Relaxed structures from a DFT study of N on C's site at the Si core of the basal 30° Shockley partial in SiC (P63mc)

They can include metastable forms and reference structures, such as a clean host or a free molecule. Learned potentials proposed many of the starting structures, and made any amorphous part.

The defect in the perfect supercell (C447NSi448, charge +1), relaxed in r2SCAN:
896
Lattice="18.6574 -20.1532 -1.5388 18.6574 20.1532 1.5388 0 0 12.3107" pbc="T T T"
Si 17.762 -17.632 0
C 17.77 -15.744 0
Si 15.99 -15.115 0
Si 21.323 -15.114 0
C 15.993 -13.229 0
C 21.322 -13.23 0
Si 14.214 -12.596 0
Si 19.546 -12.596 0
Si 24.877 -12.596 0
C 14.215 -10.703 0
C 19.546 -10.703 0
C 24.876 -10.703 0
Si 10.661 -10.078 0
Si 15.992 -10.078 0
Si 21.323 -10.077 0
Si 26.654 -10.078 0
C 10.661 -8.189 0
C 15.992 -8.19 0
C 21.323 -8.19 0
C 26.653 -8.19 0
Si 7.108 -7.559 0
Si 12.438 -7.559 0
Si 17.769 -7.558 0
Si 23.1 -7.558 0
Si 28.43 -7.559 0
C 7.106 -5.662 0
C 12.438 -5.664 0
C 17.769 -5.664 0
C 23.1 -5.664 0
C 28.431 -5.664 0
Si 5.332 -5.041 -0.001
Si 10.662 -5.04 0
Si 15.992 -5.04 0
Si 21.323 -5.04 0
Si 26.653 -5.04 0
Si 31.982 -5.041 0
C 10.66 -3.151 0
C 15.992 -3.151 0
C 21.323 -3.151 0
C 26.654 -3.151 0
C 31.984 -3.151 0
C 5.328 -3.149 0
Si 3.557 -2.524 -0.007
Si 8.885 -2.52 0
Si 14.215 -2.52 0
Si 19.546 -2.52 0
Si 24.876 -2.52 0
Si 30.205 -2.52 0
C 3.534 -0.628 0.005
C 8.882 -0.625 0
C 14.214 -0.625 0
C 19.546 -0.625 0
C 24.877 -0.625 0
C 30.209 -0.625 0
C 35.553 -0.628 0.014
Si 5.332 0.001 0.002
Si 10.662 -0.001 0
Si 15.992 -0.002 0
Si 21.323 -0.002 0
Si 26.653 -0.001 0
Si 31.982 0 0
C 18.665 -18.282 1.527
Si 20.438 -17.631 1.544
C 15.104 -15.741 1.539
C 20.434 -15.744 1.538
Si 18.658 -15.114 1.538
C 13.327 -13.228 1.539
C 18.658 -13.23 1.539
C 23.987 -13.23 1.538
Si 16.88 -12.596 1.539
Si 22.212 -12.596 1.539
C 11.55 -10.702 1.539
C 16.881 -10.703 1.539
C 22.211 -10.703 1.539
Si 13.327 -10.078 1.539
Si 18.657 -10.078 1.539
Si 23.988 -10.077 1.539
C 7.996 -8.188 1.539
C 13.327 -8.19 1.539
C 18.657 -8.19 1.539
C 23.988 -8.19 1.539
C 29.319 -8.189 1.539
Si 9.773 -7.559 1.539
Si 15.104 -7.558 1.539
Si 20.434 -7.558 1.539
Si 25.765 -7.558 1.539
C 9.772 -5.663 1.539
C 15.103 -5.664 1.539
C 20.434 -5.664 1.539
C 25.765 -5.664 1.539
C 31.096 -5.663 1.539
Si 7.997 -5.04 1.539
Si 13.327 -5.04 1.539
Si 18.657 -5.04 1.539
Si 23.988 -5.04 1.539
Si 29.317 -5.04 1.539
C 7.994 -3.151 1.539
C 13.326 -3.151 1.539
C 18.657 -3.151 1.539
C 23.988 -3.151 1.539
C 29.319 -3.151 1.539
Si 6.221 -2.521 1.539
Si 11.55 -2.52 1.539
Si 16.88 -2.52 1.539
Si 22.211 -2.52 1.539
Si 27.541 -2.52 1.539
Si 32.867 -2.521 1.539
N 0.889 -0.627 1.539
C 6.214 -0.626 1.539
C 11.548 -0.625 1.539
C 16.88 -0.625 1.539
C 22.211 -0.625 1.539
C 27.543 -0.625 1.539
C 32.875 -0.626 1.539
Si 2.688 0.004 1.539
Si 7.998 -0.001 1.539
Si 13.327 -0.001 1.539
Si 18.657 -0.002 1.539
Si 23.988 -0.001 1.539
Si 29.317 -0.001 1.539
Si 34.641 0.005 1.539
C 2.65 1.871 1.539
C 7.994 1.887 1.539
C 13.326 1.887 1.539
C 18.657 1.887 1.539
C 23.988 1.887 1.539
C 29.319 1.887 1.539
C 34.649 1.887 1.539
Si 4.445 2.516 1.539
Si 9.774 2.519 1.539
Si 15.104 2.518 1.539
Si 20.434 2.518 1.539
Si 25.764 2.519 1.539
Si 31.093 2.52 1.539
C 4.437 4.407 1.539
C 9.772 4.413 1.539
C 15.103 4.414 1.539
C 20.434 4.414 1.539
C 25.765 4.413 1.539
C 31.096 4.413 1.539
Si 7.997 5.038 1.539
Si 13.327 5.037 1.539
Si 18.657 5.037 1.539
Si 23.987 5.037 1.539
Si 29.317 5.038 1.539
C 7.996 6.925 1.539
C 13.327 6.926 1.539
C 18.657 6.927 1.539
C 23.988 6.926 1.539
C 29.319 6.926 1.539
Si 11.55 7.557 1.539
Si 16.881 7.556 1.539
Si 22.211 7.556 1.539
Si 27.541 7.557 1.539
C 11.55 9.452 1.539
C 16.881 9.453 1.539
C 22.211 9.453 1.539
C 27.542 9.452 1.539
Si 13.327 10.075 1.539
Si 18.657 10.074 1.539
Si 23.988 10.075 1.539
C 13.327 11.965 1.539
C 18.658 11.967 1.539
C 23.987 11.966 1.54
Si 15.103 12.594 1.539
Si 20.434 12.593 1.539
C 15.104 14.491 1.539
C 20.434 14.495 1.539
Si 18.659 15.111 1.542
C 18.662 17.023 1.545
Si 16.873 17.629 1.54
Si 17.768 -17.637 3.08
C 17.772 -15.747 3.074
Si 15.991 -15.116 3.077
Si 21.324 -15.114 3.079
C 15.993 -13.23 3.078
C 21.322 -13.229 3.077
Si 14.215 -12.597 3.078
Si 19.546 -12.596 3.078
Si 24.877 -12.596 3.077
C 14.216 -10.703 3.078
C 19.546 -10.703 3.078
C 24.876 -10.703 3.077
Si 10.661 -10.078 3.078
Si 15.992 -10.078 3.078
Si 21.323 -10.077 3.078
Si 26.654 -10.078 3.078
C 10.661 -8.189 3.078
C 15.992 -8.19 3.078
C 21.323 -8.19 3.078
C 26.653 -8.19 3.078
Si 7.108 -7.559 3.078
Si 12.438 -7.559 3.078
Si 17.769 -7.558 3.078
Si 23.1 -7.558 3.078
Si 28.43 -7.559 3.078
C 7.106 -5.662 3.077
C 12.438 -5.664 3.078
C 17.769 -5.664 3.078
C 23.1 -5.664 3.078
C 28.431 -5.664 3.078
Si 5.332 -5.041 3.079
Si 10.662 -5.04 3.078
Si 15.992 -5.04 3.078
Si 21.322 -5.04 3.078
Si 26.653 -5.04 3.078
Si 31.982 -5.041 3.078
C 10.66 -3.151 3.078
C 15.992 -3.151 3.078
C 21.323 -3.151 3.078
C 26.654 -3.151 3.078
C 31.984 -3.151 3.078
C 5.328 -3.149 3.077
Si 3.557 -2.524 3.084
Si 8.885 -2.52 3.078
Si 14.215 -2.52 3.078
Si 19.546 -2.52 3.078
Si 24.876 -2.52 3.078
Si 30.205 -2.52 3.078
C 3.534 -0.628 3.073
C 8.882 -0.625 3.077
C 14.214 -0.625 3.078
C 19.546 -0.625 3.078
C 24.877 -0.625 3.078
C 30.209 -0.625 3.078
C 35.553 -0.627 3.064
Si 5.332 0.001 3.075
Si 10.662 -0.001 3.078
Si 15.992 -0.002 3.078
Si 21.323 -0.002 3.078
Si 26.653 -0.001 3.078
Si 31.982 0 3.078
Si 37.303 0.004 3.098
C 5.327 1.885 3.078
C 10.66 1.887 3.078
C 15.992 1.887 3.078
C 21.323 1.887 3.078
C 26.654 1.887 3.078
C 31.985 1.887 3.078
Si 7.109 2.519 3.078
Si 12.439 2.519 3.078
Si 17.769 2.518 3.078
Si 23.099 2.518 3.078
Si 28.429 2.519 3.078
Si 33.757 2.521 3.078
C 7.106 4.412 3.077
C 12.438 4.413 3.078
C 17.769 4.414 3.078
C 23.099 4.413 3.078
C 28.43 4.413 3.078
Si 5.331 5.037 3.078
Si 10.662 5.037 3.078
Si 15.992 5.037 3.078
Si 21.322 5.037 3.078
Si 26.652 5.037 3.078
Si 31.982 5.038 3.078
C 10.661 6.926 3.078
C 15.992 6.927 3.078
C 21.323 6.927 3.078
C 26.653 6.926 3.078
Si 8.885 7.557 3.078
Si 14.215 7.557 3.078
Si 19.546 7.556 3.078
Si 24.876 7.557 3.078
Si 30.206 7.557 3.078
C 8.885 9.451 3.078
C 14.216 9.453 3.078
C 19.546 9.453 3.078
C 24.876 9.452 3.078
Si 10.661 10.075 3.078
Si 15.992 10.075 3.078
Si 21.323 10.074 3.078
Si 26.654 10.075 3.078
C 15.993 11.966 3.078
C 21.322 11.967 3.078
Si 12.437 12.594 3.078
Si 17.768 12.594 3.078
Si 23.099 12.595 3.078
C 17.769 14.495 3.078
C 23.096 14.497 3.078
Si 15.988 15.11 3.078
Si 21.32 15.111 3.078
C 15.991 17.002 3.078
C 21.315 17.023 3.078
Si 19.546 17.608 3.078
C 18.66 -18.268 4.615
Si 20.436 -17.631 4.619
C 15.105 -15.742 4.616
C 20.435 -15.741 4.617
Si 18.659 -15.116 4.617
C 13.327 -13.228 4.617
C 18.657 -13.23 4.616
C 23.988 -13.228 4.616
Si 16.88 -12.596 4.617
Si 22.212 -12.595 4.617
C 11.55 -10.702 4.617
C 16.881 -10.703 4.617
C 22.211 -10.703 4.616
Si 13.327 -10.078 4.617
Si 18.657 -10.078 4.617
Si 23.988 -10.077 4.617
C 7.996 -8.189 4.616
C 13.327 -8.19 4.617
C 18.657 -8.19 4.617
C 23.988 -8.19 4.617
C 29.319 -8.189 4.617
Si 9.773 -7.559 4.616
Si 15.104 -7.558 4.617
Si 20.434 -7.558 4.617
Si 25.765 -7.558 4.617
C 9.772 -5.663 4.616
C 15.103 -5.664 4.617
C 20.434 -5.664 4.617
C 25.765 -5.664 4.617
C 31.096 -5.663 4.617
Si 7.997 -5.041 4.617
Si 13.327 -5.04 4.617
Si 18.657 -5.04 4.617
Si 23.988 -5.04 4.617
Si 29.318 -5.04 4.617
C 7.994 -3.151 4.616
C 13.326 -3.151 4.617
C 18.657 -3.151 4.617
C 23.988 -3.151 4.617
C 29.32 -3.151 4.617
Si 6.22 -2.521 4.618
Si 11.55 -2.52 4.617
Si 16.88 -2.52 4.617
Si 22.211 -2.52 4.617
Si 27.541 -2.52 4.617
Si 32.87 -2.521 4.616
C 0.894 -0.627 4.6
C 6.211 -0.626 4.614
C 11.548 -0.625 4.617
C 16.88 -0.625 4.617
C 22.212 -0.625 4.617
C 27.543 -0.625 4.617
C 32.879 -0.626 4.613
Si 2.67 0.005 4.623
Si 7.995 -0.001 4.615
Si 13.327 -0.001 4.617
Si 18.657 -0.002 4.617
Si 23.988 -0.001 4.617
Si 29.318 -0.001 4.617
Si 34.65 0.001 4.619
C 2.666 1.887 4.617
C 7.994 1.887 4.616
C 13.326 1.887 4.617
C 18.657 1.887 4.617
C 23.988 1.887 4.617
C 29.32 1.887 4.617
C 34.652 1.885 4.614
Si 4.446 2.522 4.619
Si 9.774 2.519 4.616
Si 15.104 2.518 4.617
Si 20.434 2.518 4.617
Si 25.764 2.518 4.617
Si 31.094 2.519 4.617
C 4.442 4.412 4.617
C 9.772 4.413 4.616
C 15.103 4.414 4.617
C 20.434 4.414 4.617
C 25.765 4.413 4.617
C 31.096 4.413 4.617
Si 7.997 5.038 4.617
Si 13.327 5.037 4.617
Si 18.657 5.037 4.617
Si 23.987 5.037 4.617
Si 29.317 5.037 4.617
C 7.996 6.925 4.616
C 13.327 6.926 4.617
C 18.657 6.927 4.617
C 23.988 6.926 4.617
C 29.319 6.926 4.617
Si 11.55 7.557 4.617
Si 16.881 7.556 4.617
Si 22.211 7.556 4.616
Si 27.541 7.557 4.617
C 11.55 9.452 4.617
C 16.881 9.453 4.617
C 22.211 9.453 4.616
C 27.542 9.452 4.617
Si 13.327 10.075 4.617
Si 18.657 10.074 4.617
Si 23.988 10.075 4.616
C 13.327 11.965 4.617
C 18.658 11.967 4.616
C 23.987 11.966 4.616
Si 15.103 12.594 4.617
Si 20.434 12.593 4.617
C 15.104 14.491 4.617
C 20.434 14.495 4.616
Si 18.659 15.111 4.614
C 18.661 17.023 4.611
Si 16.873 17.629 4.615
Si 17.768 -17.634 6.156
C 17.77 -15.742 6.156
Si 15.992 -15.115 6.156
Si 21.325 -15.114 6.155
C 15.992 -13.229 6.156
C 21.323 -13.228 6.155
Si 14.215 -12.596 6.155
Si 19.546 -12.597 6.155
Si 24.878 -12.595 6.155
C 14.215 -10.703 6.155
C 19.545 -10.704 6.155
C 24.876 -10.702 6.155
Si 10.661 -10.078 6.155
Si 15.992 -10.078 6.155
Si 21.323 -10.078 6.155
Si 26.654 -10.078 6.155
C 10.661 -8.189 6.155
C 15.992 -8.19 6.155
C 21.323 -8.19 6.155
C 26.654 -8.189 6.155
Si 7.108 -7.559 6.155
Si 12.439 -7.559 6.155
Si 17.769 -7.558 6.155
Si 23.099 -7.558 6.155
Si 28.43 -7.558 6.155
C 7.107 -5.663 6.155
C 12.438 -5.664 6.155
C 17.769 -5.664 6.155
C 23.1 -5.664 6.155
C 28.431 -5.663 6.156
Si 5.333 -5.042 6.156
Si 10.662 -5.04 6.155
Si 15.992 -5.04 6.155
Si 21.322 -5.04 6.155
Si 26.653 -5.04 6.155
Si 31.983 -5.04 6.155
C 5.33 -3.151 6.155
C 10.66 -3.151 6.155
C 15.991 -3.151 6.155
C 21.323 -3.151 6.155
C 26.654 -3.151 6.156
C 31.986 -3.15 6.155
Si 3.558 -2.522 6.158
Si 8.885 -2.52 6.155
Si 14.215 -2.52 6.155
Si 19.546 -2.52 6.155
Si 24.876 -2.52 6.155
Si 30.207 -2.52 6.155
C 3.552 -0.626 6.155
C 8.881 -0.625 6.154
C 14.214 -0.625 6.155
C 19.546 -0.625 6.155
C 24.878 -0.625 6.155
C 30.211 -0.625 6.154
C 35.541 -0.626 6.154
Si -0.003 0.001 6.157
Si 5.332 0 6.156
Si 10.661 -0.001 6.155
Si 15.992 -0.002 6.155
Si 21.323 -0.002 6.155
Si 26.654 -0.001 6.156
Si 31.985 -0.001 6.155
C 5.33 1.887 6.155
C 10.66 1.887 6.155
C 15.991 1.887 6.155
C 21.323 1.887 6.155
C 26.654 1.887 6.155
C 31.986 1.887 6.155
Si 7.11 2.52 6.156
Si 12.439 2.519 6.155
Si 17.769 2.518 6.155
Si 23.099 2.518 6.155
Si 28.429 2.519 6.156
Si 33.76 2.519 6.156
C 7.107 4.413 6.155
C 12.438 4.413 6.155
C 17.769 4.414 6.155
C 23.099 4.413 6.155
C 28.431 4.413 6.156
Si 5.333 5.039 6.156
Si 10.662 5.037 6.155
Si 15.992 5.037 6.155
Si 21.322 5.037 6.155
Si 26.653 5.037 6.155
Si 31.983 5.038 6.155
C 10.661 6.926 6.155
C 15.992 6.926 6.155
C 21.323 6.927 6.155
C 26.653 6.926 6.155
Si 8.885 7.557 6.155
Si 14.215 7.557 6.155
Si 19.546 7.556 6.155
Si 24.876 7.557 6.155
Si 30.207 7.557 6.155
C 8.884 9.451 6.155
C 14.216 9.453 6.155
C 19.546 9.453 6.155
C 24.876 9.452 6.155
Si 10.662 10.075 6.155
Si 15.992 10.075 6.155
Si 21.323 10.074 6.155
Si 26.654 10.075 6.155
C 15.993 11.967 6.155
C 21.323 11.966 6.155
Si 12.438 12.594 6.155
Si 17.769 12.595 6.154
Si 23.101 12.593 6.156
C 17.771 14.498 6.153
C 23.1 14.49 6.156
Si 15.991 15.112 6.155
Si 21.325 15.109 6.158
C 15.994 17.004 6.154
C 21.323 17.002 6.156
Si 19.552 17.629 6.161
C 18.66 -18.268 7.696
Si 20.436 -17.631 7.692
C 15.105 -15.742 7.695
C 20.435 -15.741 7.694
Si 18.659 -15.116 7.695
C 13.327 -13.228 7.694
C 18.657 -13.23 7.695
C 23.988 -13.228 7.694
Si 16.88 -12.596 7.694
Si 22.212 -12.595 7.694
C 11.55 -10.702 7.694
C 16.881 -10.703 7.694
C 22.211 -10.703 7.694
Si 13.327 -10.078 7.694
Si 18.657 -10.078 7.694
Si 23.988 -10.077 7.694
C 7.996 -8.189 7.694
C 13.327 -8.19 7.694
C 18.657 -8.19 7.694
C 23.988 -8.19 7.694
C 29.319 -8.189 7.694
Si 9.773 -7.559 7.694
Si 15.104 -7.558 7.694
Si 20.434 -7.558 7.694
Si 25.765 -7.558 7.694
C 9.773 -5.664 7.694
C 15.103 -5.664 7.694
C 20.434 -5.664 7.694
C 25.765 -5.664 7.694
C 31.097 -5.663 7.694
Si 7.997 -5.041 7.694
Si 13.327 -5.04 7.694
Si 18.657 -5.04 7.694
Si 23.988 -5.04 7.694
Si 29.318 -5.04 7.694
C 7.995 -3.151 7.694
C 13.326 -3.151 7.694
C 18.657 -3.151 7.694
C 23.988 -3.151 7.694
C 29.32 -3.151 7.694
Si 6.222 -2.521 7.694
Si 11.55 -2.52 7.694
Si 16.88 -2.52 7.694
Si 22.211 -2.52 7.694
Si 27.542 -2.52 7.694
Si 32.872 -2.52 7.694
C 0.891 -0.626 7.695
C 6.217 -0.625 7.694
C 11.547 -0.625 7.694
C 16.88 -0.625 7.694
C 22.212 -0.625 7.694
C 27.545 -0.625 7.694
C 32.876 -0.625 7.694
Si 2.668 0.001 7.694
Si 7.997 0 7.694
Si 13.326 -0.001 7.694
Si 18.657 -0.002 7.694
Si 23.988 -0.001 7.694
Si 29.32 -0.001 7.694
Si 34.648 0 7.694
C 2.666 1.887 7.694
C 7.995 1.887 7.694
C 13.326 1.887 7.694
C 18.657 1.887 7.694
C 23.988 1.887 7.694
C 29.321 1.887 7.694
C 34.651 1.886 7.694
Si 4.445 2.521 7.694
Si 9.774 2.519 7.694
Si 15.104 2.518 7.694
Si 20.434 2.518 7.694
Si 25.764 2.518 7.694
Si 31.095 2.519 7.694
C 4.443 4.413 7.694
C 9.773 4.413 7.694
C 15.103 4.414 7.694
C 20.434 4.414 7.694
C 25.765 4.413 7.694
C 31.097 4.412 7.694
Si 7.997 5.038 7.694
Si 13.327 5.037 7.694
Si 18.657 5.037 7.694
Si 23.988 5.037 7.694
Si 29.318 5.037 7.694
C 7.996 6.926 7.694
C 13.327 6.926 7.694
C 18.657 6.927 7.694
C 23.988 6.926 7.694
C 29.319 6.925 7.694
Si 11.55 7.557 7.694
Si 16.881 7.556 7.694
Si 22.211 7.556 7.694
Si 27.541 7.557 7.694
C 11.55 9.452 7.694
C 16.881 9.453 7.694
C 22.211 9.453 7.694
C 27.542 9.452 7.694
Si 13.327 10.075 7.694
Si 18.657 10.075 7.694
Si 23.988 10.074 7.694
C 13.327 11.965 7.694
C 18.657 11.967 7.694
C 23.988 11.964 7.694
Si 15.103 12.594 7.694
Si 20.435 12.593 7.694
C 15.105 14.492 7.694
C 20.435 14.491 7.694
Si 18.659 15.112 7.695
C 18.659 17.004 7.693
Si 16.88 17.632 7.695
Si 17.768 -17.638 9.231
C 17.772 -15.747 9.237
Si 15.992 -15.116 9.234
Si 21.325 -15.114 9.232
C 15.993 -13.23 9.233
C 21.322 -13.229 9.233
Si 14.215 -12.597 9.233
Si 19.546 -12.596 9.233
Si 24.877 -12.596 9.233
C 14.216 -10.703 9.233
C 19.546 -10.703 9.233
C 24.876 -10.703 9.233
Si 10.661 -10.078 9.233
Si 15.992 -10.078 9.233
Si 21.323 -10.077 9.233
Si 26.654 -10.078 9.233
C 10.661 -8.189 9.233
C 15.992 -8.19 9.233
C 21.323 -8.19 9.233
C 26.654 -8.189 9.233
Si 7.108 -7.559 9.233
Si 12.438 -7.559 9.233
Si 17.769 -7.558 9.233
Si 23.099 -7.558 9.233
Si 28.43 -7.558 9.233
C 7.107 -5.663 9.233
C 12.438 -5.664 9.233
C 17.769 -5.664 9.233
C 23.1 -5.664 9.233
C 28.431 -5.663 9.233
Si 5.333 -5.042 9.232
Si 10.662 -5.04 9.233
Si 15.992 -5.04 9.233
Si 21.322 -5.04 9.233
Si 26.653 -5.04 9.233
Si 31.983 -5.04 9.233
C 5.331 -3.151 9.233
C 10.66 -3.151 9.233
C 15.991 -3.151 9.233
C 21.323 -3.151 9.233
C 26.654 -3.151 9.233
C 31.986 -3.15 9.234
Si 3.558 -2.522 9.23
Si 8.885 -2.52 9.233
Si 14.215 -2.52 9.233
Si 19.546 -2.52 9.233
Si 24.876 -2.52 9.233
Si 30.207 -2.52 9.233
C 3.553 -0.626 9.233
C 8.881 -0.625 9.234
C 14.214 -0.625 9.233
C 19.546 -0.625 9.233
C 24.878 -0.625 9.233
C 30.211 -0.625 9.234
C 35.541 -0.626 9.235
Si -0.003 0.001 9.232
Si 5.332 0 9.232
Si 10.661 -0.001 9.234
Si 15.992 -0.002 9.233
Si 21.323 -0.002 9.233
Si 26.654 -0.001 9.233
Si 31.985 -0.001 9.234
C 5.33 1.887 9.233
C 10.66 1.887 9.233
C 15.991 1.887 9.233
C 21.323 1.887 9.233
C 26.654 1.887 9.233
C 31.986 1.887 9.234
Si 7.11 2.52 9.233
Si 12.439 2.519 9.233
Si 17.769 2.518 9.233
Si 23.099 2.518 9.233
Si 28.429 2.519 9.233
Si 33.76 2.519 9.233
C 7.107 4.413 9.233
C 12.438 4.413 9.233
C 17.769 4.414 9.233
C 23.099 4.413 9.233
C 28.431 4.413 9.233
Si 5.333 5.039 9.232
Si 10.662 5.037 9.233
Si 15.992 5.037 9.233
Si 21.322 5.037 9.233
Si 26.653 5.037 9.233
Si 31.983 5.038 9.233
C 10.661 6.926 9.233
C 15.992 6.926 9.233
C 21.323 6.927 9.233
C 26.653 6.926 9.233
Si 8.885 7.557 9.233
Si 14.215 7.557 9.233
Si 19.546 7.557 9.233
Si 24.876 7.556 9.233
Si 30.207 7.557 9.233
C 8.885 9.451 9.233
C 14.216 9.452 9.233
C 19.546 9.453 9.233
C 24.876 9.452 9.233
Si 10.662 10.075 9.233
Si 15.992 10.075 9.233
Si 21.323 10.074 9.233
Si 26.654 10.075 9.233
C 15.993 11.966 9.233
C 21.323 11.965 9.233
Si 12.438 12.595 9.233
Si 17.769 12.594 9.233
Si 23.1 12.593 9.233
C 17.77 14.492 9.233
C 23.1 14.49 9.233
Si 15.992 15.113 9.233
Si 21.325 15.111 9.233
C 15.994 17.003 9.233
C 21.323 17.002 9.233
Si 19.549 17.631 9.233
C 18.666 -18.282 10.785
Si 20.438 -17.631 10.766
C 15.104 -15.741 10.772
C 20.434 -15.744 10.773
Si 18.658 -15.114 10.773
C 13.327 -13.228 10.772
C 18.658 -13.23 10.772
C 23.987 -13.23 10.773
Si 16.88 -12.596 10.772
Si 22.212 -12.596 10.772
C 11.55 -10.702 10.772
C 16.881 -10.703 10.772
C 22.211 -10.703 10.772
Si 13.327 -10.078 10.772
Si 18.657 -10.078 10.772
Si 23.988 -10.077 10.772
C 7.996 -8.189 10.772
C 13.327 -8.19 10.772
C 18.657 -8.19 10.772
C 23.988 -8.19 10.772
C 29.319 -8.189 10.772
Si 9.773 -7.559 10.772
Si 15.104 -7.558 10.772
Si 20.434 -7.558 10.772
Si 25.765 -7.558 10.772
C 9.772 -5.663 10.772
C 15.103 -5.664 10.772
C 20.434 -5.664 10.772
C 25.765 -5.664 10.772
C 31.096 -5.663 10.772
Si 7.997 -5.041 10.772
Si 13.327 -5.04 10.772
Si 18.657 -5.04 10.772
Si 23.988 -5.04 10.772
Si 29.318 -5.04 10.772
C 7.994 -3.151 10.772
C 13.326 -3.151 10.772
C 18.657 -3.151 10.772
C 23.988 -3.151 10.772
C 29.32 -3.151 10.772
Si 6.22 -2.521 10.77
Si 11.55 -2.52 10.772
Si 16.88 -2.52 10.772
Si 22.211 -2.52 10.772
Si 27.541 -2.52 10.772
Si 32.87 -2.521 10.773
C 0.894 -0.627 10.789
C 6.211 -0.626 10.774
C 11.548 -0.625 10.772
C 16.88 -0.625 10.772
C 22.212 -0.625 10.772
C 27.543 -0.625 10.772
C 32.879 -0.626 10.776
Si 2.67 0.005 10.765
Si 7.995 -0.001 10.773
Si 13.327 -0.001 10.772
Si 18.657 -0.002 10.772
Si 23.988 -0.001 10.772
Si 29.318 -0.001 10.772
Si 34.651 0.001 10.77
C 2.666 1.887 10.771
C 7.994 1.887 10.772
C 13.326 1.887 10.772
C 18.657 1.887 10.772
C 23.988 1.887 10.772
C 29.32 1.887 10.772
C 34.652 1.885 10.775
Si 4.446 2.522 10.769
Si 9.774 2.519 10.772
Si 15.104 2.518 10.772
Si 20.434 2.518 10.772
Si 25.764 2.518 10.772
Si 31.094 2.519 10.772
C 4.442 4.412 10.771
C 9.772 4.413 10.772
C 15.103 4.413 10.772
C 20.434 4.414 10.772
C 25.765 4.413 10.772
C 31.096 4.413 10.772
Si 7.997 5.038 10.772
Si 13.327 5.037 10.772
Si 18.657 5.037 10.772
Si 23.988 5.037 10.772
Si 29.317 5.037 10.772
C 7.996 6.925 10.772
C 13.327 6.926 10.772
C 18.657 6.927 10.772
C 23.988 6.926 10.772
C 29.319 6.926 10.772
Si 11.55 7.557 10.772
Si 16.881 7.556 10.772
Si 22.211 7.556 10.772
Si 27.541 7.557 10.772
C 11.55 9.452 10.772
C 16.881 9.453 10.772
C 22.211 9.453 10.772
C 27.542 9.452 10.772
Si 13.327 10.075 10.772
Si 18.657 10.075 10.772
Si 23.988 10.074 10.772
C 13.327 11.965 10.772
C 18.657 11.967 10.772
C 23.988 11.964 10.772
Si 15.103 12.594 10.772
Si 20.435 12.593 10.771
C 15.105 14.492 10.772
C 20.435 14.491 10.771
Si 18.659 15.112 10.771
C 18.659 17.004 10.773
Si 16.88 17.632 10.771
Si 37.303 0.004 12.29
C 5.327 1.885 12.311
C 10.66 1.887 12.311
C 15.992 1.887 12.311
C 21.323 1.887 12.311
C 26.654 1.887 12.311
C 31.985 1.887 12.311
Si 7.11 2.519 12.311
Si 12.439 2.519 12.311
Si 17.769 2.518 12.311
Si 23.099 2.518 12.311
Si 28.429 2.519 12.311
Si 33.757 2.521 12.31
C 7.106 4.412 12.311
C 12.438 4.413 12.311
C 17.769 4.414 12.311
C 23.1 4.414 12.311
C 28.43 4.413 12.311
Si 5.331 5.037 12.31
Si 10.662 5.037 12.311
Si 15.992 5.037 12.311
Si 21.322 5.037 12.311
Si 26.652 5.037 12.311
Si 31.982 5.038 12.311
C 10.661 6.926 12.311
C 15.992 6.926 12.311
C 21.323 6.927 12.311
C 26.653 6.926 12.311
Si 8.885 7.557 12.311
Si 14.216 7.557 12.311
Si 19.546 7.556 12.311
Si 24.876 7.557 12.311
Si 30.206 7.557 12.311
C 8.885 9.451 12.311
C 14.216 9.453 12.311
C 19.546 9.453 12.311
C 24.876 9.452 12.311
Si 10.662 10.075 12.311
Si 15.992 10.075 12.311
Si 21.323 10.074 12.311
Si 26.654 10.075 12.311
C 15.993 11.967 12.311
C 21.323 11.966 12.311
Si 12.438 12.594 12.311
Si 17.769 12.595 12.312
Si 23.101 12.593 12.31
C 17.771 14.498 12.313
C 23.1 14.49 12.31
Si 15.99 15.112 12.311
Si 21.325 15.109 12.308
C 15.994 17.004 12.312
C 21.324 17.002 12.309
Si 19.552 17.629 12.305
